Relaxed structures: P6/mmm HfB2(10-11) on I-42d AgInS2(101)

8 cells of HfB2(10-11) on 3 of AgInS2(101), with [14-5-6] along [1-3-1]; the film is strained by +1.1% and +0.0% in the plane and +0.1% along its normal. The learned potential PET-MAD placed the film on the substrate, for up to three pairs of terminations. DFT then relaxed up to 6 Å on each side of the interface, with the rest of the substrate held and the rest of the film rigid, and the same atoms of each slab alone.

The interface (30 Ag, 96 B, 48 Hf, 30 In and 60 S atoms), relaxed in r2SCAN+rVV10:
264
Lattice="8.8153 6.3365 0 -8.8153 6.3365 0 0 0 51.2" pbc="T T F"
S -4.534 4.84 6.729
S 1.343 4.84 6.729
S -1.595 11.176 6.729
S -1.465 2.443 7.635
S -4.404 8.779 7.635
S 1.473 8.779 7.635
In -5.5 6.646 7.932
In 0.377 6.646 7.932
In 6.254 6.646 7.932
In -2.928 4.234 8.447
In 2.949 4.234 8.447
In 0.01 10.57 8.447
S -7.504 6.24 9.242
S -1.627 6.24 9.242
S 4.25 6.24 9.242
Ag -0.201 1.953 9.752
Ag -3.14 8.29 9.752
Ag 2.737 8.29 9.752
S -4.314 3.68 10.463
S 1.563 3.679 10.463
S -1.376 10.016 10.463
Ag -5.857 5.591 11.082
Ag 0.02 5.591 11.082
Ag 5.897 5.591 11.082
S -1.469 1.238 11.834
S -4.408 7.574 11.834
S 1.469 7.574 11.834
In -2.938 3.134 12.432
In 2.938 3.134 12.432
In 0 9.471 12.432
S -1.529 5.059 13.082
S 4.348 5.059 13.082
S 1.409 11.396 13.082
In 0 0.647 13.733
In -2.938 6.984 13.733
In 2.938 6.984 13.733
S 1.469 2.544 14.331
S -1.469 8.881 14.331
S 4.408 8.881 14.331
Ag -5.877 4.497 15.035
Ag 0 4.497 15.035
Ag 5.877 4.497 15.035
S -4.348 6.422 15.686
S 1.529 6.422 15.686
S 7.406 6.422 15.686
Ag -5.877 8.347 16.337
Ag 0 8.347 16.337
Ag 5.877 8.347 16.337
S -1.469 3.963 17.041
S 4.408 3.963 17.041
S 1.469 10.299 17.041
In -2.938 5.86 17.638
In 2.938 5.86 17.638
In 0 12.196 17.638
S 1.409 1.448 18.289
S -1.529 7.785 18.289
S 4.348 7.785 18.289
In 0 3.373 18.94
In -2.938 9.709 18.94
In 2.938 9.709 18.94
S -4.408 5.27 19.538
S 1.469 5.27 19.538
S -1.469 11.606 19.538
Ag -5.877 7.222 20.242
Ag 0 7.222 20.242
Ag 5.877 7.222 20.242
S -1.409 2.811 20.893
S -4.348 9.147 20.893
S 1.529 9.147 20.893
Ag -2.938 4.735 21.544
Ag 2.938 4.735 21.544
Ag 0 11.072 21.544
S -7.346 6.688 22.248
S -1.469 6.688 22.248
S 4.408 6.688 22.248
In 0 2.248 22.845
In -2.938 8.585 22.845
In 2.938 8.585 22.845
S -4.468 4.173 23.496
S 1.409 4.173 23.496
S -1.529 10.51 23.496
In -5.877 6.098 24.147
In 0 6.098 24.147
In 5.877 6.098 24.147
S -1.469 1.659 24.744
S -4.408 7.995 24.744
S 1.469 7.995 24.744
Ag -2.938 3.611 25.448
Ag 2.938 3.611 25.448
Ag 0 9.948 25.448
S -7.286 5.536 26.099
S -1.409 5.536 26.099
S 4.468 5.536 26.099
Ag -2.991 7.431 26.733
Ag 2.748 7.331 26.886
Ag -0.253 0.966 26.954
S 4.348 9.251 27.333
S 1.551 2.796 27.449
S -1.492 9.369 27.468
In 0.223 4.852 27.822
In -5.775 4.892 27.91
In 5.92 5.031 28.037
S -4.226 6.62 28.739
S 1.439 6.697 29.01
S 7.045 7.007 28.991
In 0.194 8.832 29.168
In -5.667 8.513 29.281
S -1.476 4.267 29.458
In -3.566 2.721 29.745
S 4.222 4.359 29.749
S 1.365 10.906 29.756
Ag 7.815 6.049 31.194
Ag -0.882 2.653 31.315
Ag -5.512 4.023 31.298
Ag 1.829 4.918 31.262
Ag -1.087 5.675 31.365
Ag 5.739 4.17 31.605
S -0.803 8.865 31.734
S 3.426 7.301 31.809
S -5.395 7.387 31.782
B 2.415 4.172 33.334
B 6.854 5.778 33.298
B -6.477 7.365 33.306
B 2.35 7.353 33.338
B -2.063 8.89 33.274
B -1.949 2.583 33.353
B -1.97 5.766 33.385
B 2.439 10.52 33.37
Hf -4.46 5.737 33.593
Hf 4.322 5.757 33.619
Hf -0.064 7.324 33.642
Hf -4.51 8.927 33.649
Hf 4.373 8.943 33.583
Hf -0.034 10.529 33.593
Hf -0.062 1.018 33.67
Hf -0.044 4.18 33.654
B -2.545 4.176 33.92
B -6.972 5.753 33.931
B -2.558 7.326 33.94
B 6.283 7.349 33.923
B -2.553 10.517 33.917
B 1.837 2.602 33.957
B 1.841 5.761 33.986
B 1.874 8.944 33.977
B 0.751 2.59 35.402
B -3.647 4.175 35.382
B 5.159 4.175 35.376
B 0.752 5.764 35.412
B -3.663 7.347 35.366
B 5.153 7.346 35.355
B 0.753 8.935 35.379
B 0.758 12.1 35.392
Hf 7.076 5.763 35.748
Hf -6.144 7.345 35.748
Hf -1.739 8.93 35.733
Hf -1.736 2.592 35.776
Hf 2.661 4.181 35.77
Hf -1.738 5.757 35.78
Hf 2.676 7.351 35.76
Hf 2.674 10.515 35.774
B 0.175 1.008 36.096
B 0.173 4.177 36.098
B -4.231 5.76 36.075
B 4.585 5.76 36.078
B 0.176 7.348 36.096
B -4.234 8.929 36.086
B 4.589 8.931 36.078
B 0.177 10.517 36.079
B -0.933 1.007 37.536
B 3.477 2.593 37.534
B -0.929 4.177 37.542
B -5.337 5.764 37.532
B 3.479 5.762 37.532
B -0.934 7.351 37.534
B 3.477 8.929 37.53
B -0.929 10.514 37.53
Hf 0.986 2.591 37.892
Hf -3.425 4.176 37.885
Hf 5.397 4.178 37.876
Hf -7.83 5.764 37.887
Hf 0.985 5.763 37.893
Hf -3.422 7.348 37.879
Hf 5.392 7.346 37.88
Hf 0.983 8.931 37.885
B -1.497 2.594 38.243
B 2.91 4.178 38.243
B -1.497 5.762 38.243
B 7.318 5.762 38.243
B -5.905 7.346 38.243
B 2.91 7.346 38.243
B -1.497 8.93 38.243
B 2.91 10.514 38.243
B -2.61 2.594 39.67
B 1.798 4.178 39.67
B -2.61 5.762 39.67
B 6.205 5.762 39.67
B -7.018 7.346 39.67
B 1.798 7.346 39.67
B -2.61 8.93 39.67
B 1.798 10.514 39.67
Hf -0.681 1.01 40.015
Hf -0.681 4.178 40.015
Hf -5.089 5.763 40.015
Hf 3.726 5.763 40.015
Hf -0.681 7.347 40.015
Hf -5.089 8.931 40.015
Hf 3.726 8.931 40.015
Hf -0.681 10.515 40.015
B 1.237 2.594 40.368
B -3.17 4.178 40.368
B 5.645 4.178 40.368
B -7.578 5.762 40.368
B 1.237 5.762 40.368
B -3.17 7.346 40.368
B 5.645 7.346 40.368
B 1.237 8.93 40.368
B 0.125 2.593 41.815
B -4.283 4.177 41.815
B 4.532 4.177 41.815
B 0.125 5.761 41.815
B -4.283 7.345 41.815
B 4.532 7.345 41.815
B 0.125 8.929 41.815
B 0.125 12.097 41.815
Hf -2.37 2.593 42.116
Hf 2.038 4.177 42.116
Hf -2.37 5.761 42.116
Hf 6.445 5.761 42.116
Hf -6.778 7.345 42.116
Hf 2.038 7.345 42.116
Hf -2.37 8.93 42.116
Hf 2.038 10.514 42.116
B -0.456 1.01 42.502
B -0.456 4.178 42.502
B -4.863 5.762 42.502
B 3.952 5.762 42.502
B -0.456 7.346 42.502
B -4.863 8.93 42.502
B 3.952 8.93 42.502
B -0.456 10.514 42.502
B 2.808 2.593 44.028
B -1.6 4.177 44.028
B -6.007 5.762 44.028
B 2.808 5.761 44.028
B -1.6 7.346 44.028
B 7.216 7.346 44.028
B 2.808 8.93 44.028
B -1.599 10.514 44.028
Hf 0.328 2.595 44.251
Hf -4.079 4.179 44.251
Hf 4.736 4.179 44.251
Hf 0.328 5.763 44.251
Hf -4.079 7.347 44.251
Hf 4.736 7.347 44.251
Hf 0.328 8.931 44.251
Hf 0.328 12.099 44.251
B -2.228 2.592 44.508
B 2.18 4.176 44.508
B -2.228 5.761 44.508
B 6.587 5.761 44.508
B -6.636 7.345 44.508
B 2.18 7.345 44.508
B -2.228 8.929 44.508
B 2.18 10.513 44.508

The strained slab of P6/mmm HfB2(10-11) alone (96 B and 48 Hf atoms), relaxed in r2SCAN+rVV10:
144
Lattice="8.8153 6.3365 0 -8.8153 6.3365 0 0 0 25.6" pbc="T T F"
B -1.843 2.603 7.218
B 2.564 4.187 7.218
B -1.843 5.771 7.218
B 6.972 5.771 7.218
B -6.251 7.356 7.218
B 2.564 7.356 7.218
B -1.843 8.94 7.218
B 2.564 10.524 7.218
Hf -0.034 1.019 7.463
Hf -0.034 4.187 7.463
Hf -4.441 5.771 7.463
Hf 4.374 5.771 7.463
Hf -0.034 7.356 7.463
Hf -4.441 8.94 7.463
Hf 4.374 8.94 7.463
Hf -0.034 10.524 7.463
B 1.925 2.603 7.732
B -2.483 4.187 7.732
B -6.891 5.771 7.732
B 1.925 5.771 7.732
B -2.483 7.355 7.732
B 6.332 7.356 7.732
B 1.925 8.94 7.732
B -2.483 10.524 7.732
B 0.768 2.603 9.214
B -3.64 4.187 9.214
B 5.176 4.187 9.214
B 0.768 5.771 9.214
B -3.64 7.356 9.214
B 5.176 7.356 9.214
B 0.768 8.94 9.214
B 0.768 12.108 9.214
Hf -1.723 2.603 9.624
Hf 2.684 4.187 9.624
Hf -1.723 5.771 9.624
Hf 7.092 5.771 9.624
Hf -6.131 7.356 9.624
Hf 2.684 7.356 9.624
Hf -1.723 8.94 9.624
Hf 2.685 10.524 9.624
B 0.19 1.019 9.924
B 0.19 4.187 9.924
B -4.218 5.771 9.924
B 4.597 5.771 9.924
B 0.19 7.356 9.924
B -4.218 8.94 9.924
B 4.597 8.94 9.924
B 0.19 10.524 9.924
B -0.916 1.019 11.381
B 3.491 2.603 11.381
B -0.916 4.187 11.381
B -5.324 5.771 11.381
B 3.491 5.771 11.381
B -0.916 7.356 11.381
B 3.491 8.94 11.381
B -0.916 10.524 11.381
Hf 0.992 2.603 11.729
Hf -3.416 4.187 11.729
Hf 5.4 4.187 11.729
Hf -7.823 5.772 11.729
Hf 0.992 5.772 11.729
Hf -3.415 7.356 11.729
Hf 5.4 7.356 11.729
Hf 0.992 8.94 11.729
B -1.488 2.603 12.089
B 2.92 4.187 12.089
B -1.488 5.771 12.089
B 7.327 5.771 12.089
B -5.896 7.355 12.089
B 2.92 7.355 12.089
B -1.488 8.94 12.089
B 2.92 10.524 12.089
B -2.601 2.603 13.516
B 1.807 4.187 13.516
B -2.601 5.771 13.516
B 6.215 5.771 13.516
B -7.008 7.355 13.516
B 1.807 7.355 13.516
B -2.601 8.94 13.516
B 1.807 10.524 13.516
Hf -0.672 1.02 13.862
Hf -0.672 4.188 13.862
Hf -5.08 5.772 13.862
Hf 3.736 5.772 13.862
Hf -0.672 7.356 13.862
Hf -5.08 8.94 13.862
Hf 3.736 8.94 13.862
Hf -0.672 10.525 13.862
B 1.246 2.603 14.214
B -3.161 4.187 14.214
B 5.654 4.187 14.214
B -7.569 5.772 14.214
B 1.246 5.771 14.214
B -3.161 7.356 14.214
B 5.654 7.356 14.214
B 1.246 8.94 14.214
B 0.134 2.602 15.662
B -4.274 4.186 15.662
B 4.542 4.186 15.662
B 0.134 5.77 15.662
B -4.274 7.354 15.662
B 4.542 7.355 15.662
B 0.134 8.939 15.662
B 0.134 12.107 15.662
Hf -2.361 2.603 15.962
Hf 2.047 4.187 15.962
Hf -2.361 5.771 15.962
Hf 6.455 5.771 15.962
Hf -6.768 7.355 15.962
Hf 2.047 7.355 15.962
Hf -2.361 8.939 15.962
Hf 2.047 10.523 15.962
B -0.446 1.019 16.349
B -0.446 4.187 16.349
B -4.854 5.771 16.349
B 3.961 5.771 16.349
B -0.446 7.356 16.349
B -4.854 8.94 16.349
B 3.961 8.94 16.349
B -0.446 10.524 16.349
B 2.817 2.603 17.874
B -1.59 4.187 17.874
B -5.998 5.771 17.874
B 2.817 5.771 17.874
B -1.59 7.355 17.874
B 7.225 7.355 17.874
B 2.817 8.939 17.874
B -1.59 10.523 17.874
Hf 0.338 2.604 18.098
Hf -4.07 4.188 18.098
Hf 4.745 4.188 18.098
Hf 0.338 5.772 18.098
Hf -4.07 7.356 18.098
Hf 4.745 7.356 18.098
Hf 0.338 8.941 18.098
Hf 0.338 12.109 18.098
B -2.219 2.602 18.354
B 2.189 4.186 18.354
B -2.219 5.77 18.354
B 6.597 5.77 18.354
B -6.626 7.354 18.354
B 2.189 7.354 18.354
B -2.219 8.938 18.354
B 2.189 10.522 18.354

The interface (30 Ag, 96 B, 48 Hf, 30 In and 60 S atoms), relaxed in r2SCAN+rVV10:
264
Lattice="8.8153 6.3365 0 -8.8153 6.3365 0 0 0 51.2" pbc="T T F"
S -6.958 7.356 6.774
S -1.082 7.356 6.774
S 4.795 7.356 6.774
Ag -2.833 5.902 7.388
Ag 3.044 5.902 7.388
Ag 0.106 12.238 7.388
Ag 0.291 2.361 8.127
Ag -2.648 8.698 8.127
Ag 3.229 8.698 8.127
S -4.55 4.72 8.505
S 1.327 4.72 8.505
S -1.611 11.057 8.505
In -5.962 6.768 8.913
In -0.085 6.768 8.913
In 5.792 6.768 8.913
S -1.586 2.314 9.716
S -4.524 8.65 9.716
S 1.353 8.65 9.716
In -2.938 4.29 10.361
In 2.939 4.29 10.361
In 0.001 10.626 10.361
S -7.326 6.169 10.925
S -1.449 6.169 10.925
S 4.428 6.169 10.925
Ag 0 1.772 11.642
Ag -2.938 8.108 11.642
Ag 2.938 8.108 11.642
S -4.348 3.697 12.293
S 1.529 3.696 12.293
S -1.409 10.033 12.293
Ag -5.877 5.621 12.944
Ag 0 5.621 12.944
Ag 5.877 5.621 12.944
S -1.469 1.238 13.648
S -4.408 7.574 13.648
S 1.469 7.574 13.648
In -2.938 3.134 14.246
In 2.938 3.134 14.246
In 0 9.471 14.246
S -1.529 5.059 14.896
S 4.348 5.059 14.896
S 1.409 11.396 14.896
In 0 0.647 15.547
In -2.938 6.984 15.547
In 2.938 6.984 15.547
S 1.469 2.544 16.145
S -1.469 8.881 16.145
S 4.408 8.881 16.145
Ag -5.877 4.497 16.849
Ag 0 4.497 16.849
Ag 5.877 4.497 16.849
S -4.348 6.422 17.5
S 1.529 6.422 17.5
S 7.406 6.422 17.5
Ag -5.877 8.347 18.151
Ag 0 8.347 18.151
Ag 5.877 8.347 18.151
S -1.469 3.963 18.855
S 4.408 3.963 18.855
S 1.469 10.299 18.855
In -2.938 5.86 19.452
In 2.938 5.86 19.452
In 0 12.196 19.452
S 1.409 1.448 20.103
S -1.529 7.785 20.103
S 4.348 7.785 20.103
In 0 3.373 20.754
In -2.938 9.709 20.754
In 2.938 9.709 20.754
S -4.408 5.27 21.352
S 1.469 5.27 21.352
S -1.469 11.606 21.352
Ag -5.877 7.222 22.056
Ag 0 7.222 22.056
Ag 5.877 7.222 22.056
S -1.409 2.811 22.707
S -4.348 9.147 22.707
S 1.529 9.147 22.707
Ag -2.938 4.735 23.357
Ag 2.938 4.735 23.357
Ag 0 11.072 23.357
S -7.346 6.688 24.061
S -1.469 6.688 24.061
S 4.408 6.688 24.061
In 0 2.248 24.659
In -2.938 8.585 24.659
In 2.938 8.585 24.659
S -4.468 4.173 25.31
S 1.409 4.173 25.31
S -1.529 10.51 25.31
In -5.877 6.098 25.961
In 0 6.098 25.961
In 5.877 6.098 25.961
S -1.505 1.682 26.549
S -4.365 7.961 26.602
S 1.525 7.957 26.557
Ag 3.146 3.762 27.1
Ag -2.976 3.577 27.29
Ag -0.076 9.76 27.286
S -7.551 5.561 27.685
S -1.28 5.437 27.939
S 4.615 5.571 28.037
Ag -2.536 7.566 28.244
Ag 3.51 7.849 28.239
Ag -0.248 1.144 28.707
S 1.642 2.94 29.053
S -4.58 3.665 29.268
S -1.36 9.361 29.411
In 0.612 5.071 29.57
In -6.251 5.503 29.841
In 6.068 5.043 30.05
S 1.959 7.007 30.129
S 7.079 7.259 30.765
In 1.66 1.54 31.109
In -3.083 3.203 31.164
In 0.114 8.244 31.171
S -0.973 4.891 31.467
S 4.581 3.568 31.724
S -4.195 6.479 31.808
S 0.263 11.154 31.76
B 1.232 1.788 33.301
B -3.117 6.539 33.343
B -3.122 9.733 33.284
B 1.328 11.273 33.313
B -3.191 3.366 33.411
B 5.548 6.551 33.403
B 1.248 8.139 33.418
B 1.275 4.963 33.458
Hf 8.062 6.562 33.502
Hf -0.7 3.391 33.604
Hf 3.694 5.009 33.63
Hf -0.706 6.502 33.614
Hf -5.109 8.119 33.601
Hf -5.086 4.957 33.659
Hf 3.707 8.098 33.676
Hf -0.685 9.707 33.672
B 1.776 3.402 33.933
B 1.793 6.545 33.899
B -2.584 8.134 33.908
B 1.829 9.698 33.949
B -2.631 4.948 34.025
B 6.18 4.994 33.956
B -7.042 6.532 33.978
B 6.181 8.111 33.989
B -1.502 1.784 35.396
B 2.906 3.381 35.378
B -1.51 4.948 35.403
B -5.918 6.538 35.381
B 2.902 6.556 35.418
B -1.526 8.126 35.393
B 2.898 9.704 35.418
B -1.508 11.317 35.374
Hf 0.987 1.791 35.747
Hf -3.425 9.723 35.743
Hf -3.429 3.361 35.793
Hf 0.976 4.958 35.805
Hf -3.433 6.541 35.767
Hf 5.39 6.545 35.81
Hf 0.975 8.117 35.792
Hf 0.977 11.298 35.756
B -0.931 3.369 36.094
B -5.343 4.954 36.106
B 3.473 4.962 36.1
B -0.933 6.541 36.088
B 7.881 6.549 36.083
B -5.338 8.131 36.078
B 3.472 8.128 36.115
B -0.937 9.713 36.095
B 0.179 0.207 37.532
B 0.175 3.37 37.545
B -4.234 4.964 37.548
B 4.583 4.952 37.544
B -4.233 8.127 37.539
B 0.171 9.716 37.547
B 0.165 6.546 37.557
B 4.582 8.13 37.557
Hf -1.733 1.79 37.898
Hf 2.667 3.373 37.892
Hf -1.743 4.958 37.894
Hf -6.153 6.546 37.893
Hf 2.665 6.543 37.907
Hf -1.744 8.13 37.89
Hf 2.665 9.714 37.9
Hf -1.737 11.294 37.893
B 0.742 1.791 38.254
B -3.666 3.375 38.254
B 0.742 4.959 38.254
B -3.666 6.544 38.254
B 5.15 6.543 38.254
B 0.742 8.128 38.254
B -3.666 9.712 38.254
B 0.742 11.296 38.254
B 1.855 1.791 39.681
B -2.553 3.375 39.681
B 1.855 4.959 39.681
B -2.553 6.543 39.681
B 6.262 6.543 39.681
B 1.855 8.128 39.681
B -2.553 9.712 39.681
B 1.855 11.296 39.681
Hf -0.074 0.208 40.027
Hf -0.074 3.376 40.027
Hf -4.482 4.96 40.027
Hf 4.334 4.96 40.027
Hf -0.074 6.544 40.027
Hf -4.482 8.129 40.027
Hf 4.334 8.129 40.027
Hf -0.074 9.713 40.027
B -1.993 1.791 40.379
B 2.415 3.376 40.379
B -1.993 4.96 40.379
B 6.823 4.96 40.379
B -6.4 6.544 40.379
B 2.415 6.544 40.379
B -1.993 8.128 40.379
B 2.415 9.712 40.379
B -0.88 1.79 41.827
B 3.527 3.374 41.827
B -0.88 4.958 41.827
B -5.288 6.543 41.827
B 3.527 6.543 41.827
B -0.88 8.127 41.827
B 3.528 9.711 41.827
B -0.88 11.295 41.827
Hf 1.615 1.791 42.127
Hf -2.793 3.375 42.127
Hf 1.615 4.959 42.127
Hf -2.793 6.543 42.127
Hf 6.022 6.543 42.127
Hf 1.615 8.127 42.127
Hf -2.793 9.711 42.127
Hf 1.615 11.295 42.127
B -0.3 3.375 42.514
B -4.707 4.96 42.514
B 4.108 4.96 42.514
B -0.3 6.544 42.514
B 8.516 6.544 42.514
B -4.707 8.128 42.514
B 4.108 8.128 42.514
B -0.3 9.712 42.514
B 0.844 3.375 44.04
B -3.563 4.959 44.04
B 5.252 4.959 44.04
B -7.971 6.543 44.04
B 0.844 6.543 44.04
B -3.563 8.127 44.04
B 5.252 8.127 44.04
B 0.844 9.711 44.04
Hf -1.084 1.792 44.263
Hf 3.324 3.376 44.263
Hf -1.084 4.96 44.263
Hf -5.492 6.545 44.263
Hf 3.324 6.545 44.263
Hf -1.084 8.129 44.263
Hf 3.324 9.713 44.263
Hf -1.084 11.297 44.263
B 1.473 1.79 44.519
B -2.935 3.374 44.519
B 1.473 4.958 44.519
B -2.935 6.542 44.519
B 5.88 6.542 44.519
B 1.473 8.126 44.519
B -2.935 9.711 44.519
B 1.473 11.295 44.519
